Relaxed structures: P-3m1 MgI2(0001) on P42/nmc ZrO2(101)

3 cells of MgI2(0001) on 2 of ZrO2(101), with [01-10] along [010]; the film is strained by +1.5% and −0.1% in the plane and −0.2% along its normal. The learned potential PET-MAD placed the film on the substrate, for up to three pairs of terminations. DFT then relaxed up to 6 Å on each side of the interface, with the rest of the substrate held and the rest of the film rigid, and the same atoms of each slab alone.

The interface (18 I, 9 Mg, 56 O and 28 Zr atoms), relaxed in r2SCAN+rVV10:
111
Lattice="-7.1917 0 0 -3.5958 -6.3232 0 0 0 53.76" pbc="T T F"
O -5.413 -0.567 7.243
O -1.818 -0.567 7.243
O -7.19 -4.065 7.458
O -3.594 -4.065 7.458
Zr -8.994 -5.008 8.072
Zr -5.399 -5.008 8.072
Zr -7.173 -1.747 8.189
Zr -3.577 -1.747 8.189
O -5.387 -2.622 8.761
O -1.791 -2.622 8.761
O -7.2 -6.211 9.02
O -3.604 -6.211 9.02
O -8.995 -4.787 10.156
O -5.399 -4.787 10.156
O -7.187 -2.025 10.424
O -3.591 -2.025 10.424
Zr -5.392 -2.908 11.017
Zr -1.796 -2.908 11.017
Zr -7.19 -6.034 11.071
Zr -3.594 -6.034 11.071
O -5.393 -0.58 11.643
O -1.797 -0.58 11.643
O -7.193 -4.152 11.923
O -3.597 -4.152 11.923
O -5.394 -2.713 13.106
O -1.798 -2.713 13.106
O -7.192 -6.301 13.401
O -3.596 -6.301 13.401
Zr -7.192 -3.995 13.993
Zr -3.596 -3.995 13.993
Zr -5.394 -0.834 13.993
Zr -1.798 -0.834 13.993
O -8.99 -4.852 14.585
O -5.394 -4.852 14.585
O -7.192 -2.117 14.88
O -3.596 -2.117 14.88
O -5.394 -0.668 16.064
O -1.798 -0.668 16.064
O -7.192 -4.256 16.359
O -3.596 -4.256 16.359
Zr -8.99 -5.112 16.951
Zr -5.394 -5.112 16.951
Zr -7.192 -1.951 16.951
Zr -3.596 -1.951 16.951
O -5.394 -2.807 17.543
O -1.798 -2.807 17.543
O -7.192 -0.072 17.838
O -3.596 -0.072 17.838
O -8.99 -4.946 19.022
O -5.394 -4.946 19.022
O -7.192 -2.211 19.317
O -3.596 -2.211 19.317
Zr -7.192 -6.229 19.909
Zr -3.596 -6.229 19.909
Zr -5.394 -3.067 19.909
Zr -1.798 -3.067 19.909
O -5.394 -0.762 20.501
O -1.798 -0.762 20.501
O -7.192 -4.35 20.796
O -3.596 -4.35 20.796
O -5.398 -2.915 21.979
O -1.833 -2.909 21.984
O -3.597 -0.172 22.261
O -7.176 -0.138 22.261
Zr -1.781 -1.016 22.814
Zr -7.141 -4.152 22.875
Zr -3.581 -4.173 22.893
Zr -5.392 -1.028 22.866
O -5.378 -5.069 23.459
O -8.944 -5.019 23.496
O -7.199 -2.266 23.712
O -3.685 -2.295 23.776
O -1.839 -0.897 24.855
O -5.501 -0.812 24.926
O -7.12 -4.376 25.146
O -3.579 -4.504 25.164
Zr -8.856 -5.216 25.7
Zr -5.324 -5.402 25.763
Zr -7.195 -2.058 25.807
Zr -3.63 -2.068 25.831
O -1.808 -3.063 26.394
O -5.379 -2.943 26.462
O -3.638 -0.155 26.615
O -0.277 -0.271 26.744
I -9.324 -6.313 29.599
I -5.755 -4.263 29.578
I -2.174 -2.103 29.617
Mg -6.952 -2.111 31.24
Mg -3.344 -4.229 31.257
Mg -3.358 -0.007 31.267
I -8.137 -4.212 32.911
I -4.566 -2.126 32.901
I -0.948 -0.008 32.91
I -5.741 -4.216 36.43
I -2.145 -2.108 36.43
I -5.741 -0.001 36.43
Mg -3.344 -4.215 38.089
Mg -6.939 -2.107 38.089
Mg -3.344 0.001 38.089
I -4.544 -6.322 39.745
I -8.14 -4.215 39.745
I -4.544 -2.107 39.745
I -5.735 -4.221 43.264
I -2.139 -2.113 43.264
I -5.735 -0.005 43.264
Mg -3.338 -4.221 44.916
Mg -6.934 -2.114 44.916
Mg -3.338 -0.006 44.916
I -8.132 -4.219 46.559
I -4.536 -2.111 46.559
I -0.94 -0.004 46.559

The strained slab of P-3m1 MgI2(0001) alone (18 I and 9 Mg atoms), relaxed in r2SCAN+rVV10:
27
Lattice="-7.1917 0 0 -3.5958 -6.3232 0 0 0 30.24" pbc="T T F"
I -5.764 -4.212 6.649
I -2.166 -2.104 6.649
I -9.358 -6.32 6.65
Mg -6.961 -6.317 8.298
Mg -3.365 -4.209 8.296
Mg -6.961 -2.102 8.298
I -4.565 -6.318 9.949
I -8.161 -4.212 9.949
I -4.564 -2.105 9.949
I -9.345 -6.317 13.463
I -5.749 -4.21 13.463
I -2.153 -2.102 13.463
Mg -6.948 -6.316 15.122
Mg -3.352 -4.208 15.122
Mg -6.948 -2.101 15.122
I -4.552 -6.316 16.778
I -8.148 -4.208 16.778
I -4.552 -2.1 16.778
I -9.34 -6.322 20.297
I -5.744 -4.214 20.297
I -2.148 -2.107 20.297
Mg -6.943 -6.323 21.948
Mg -3.347 -4.215 21.948
Mg -6.942 -2.107 21.948
I -4.544 -6.32 23.592
I -8.14 -4.213 23.592
I -4.544 -2.105 23.592
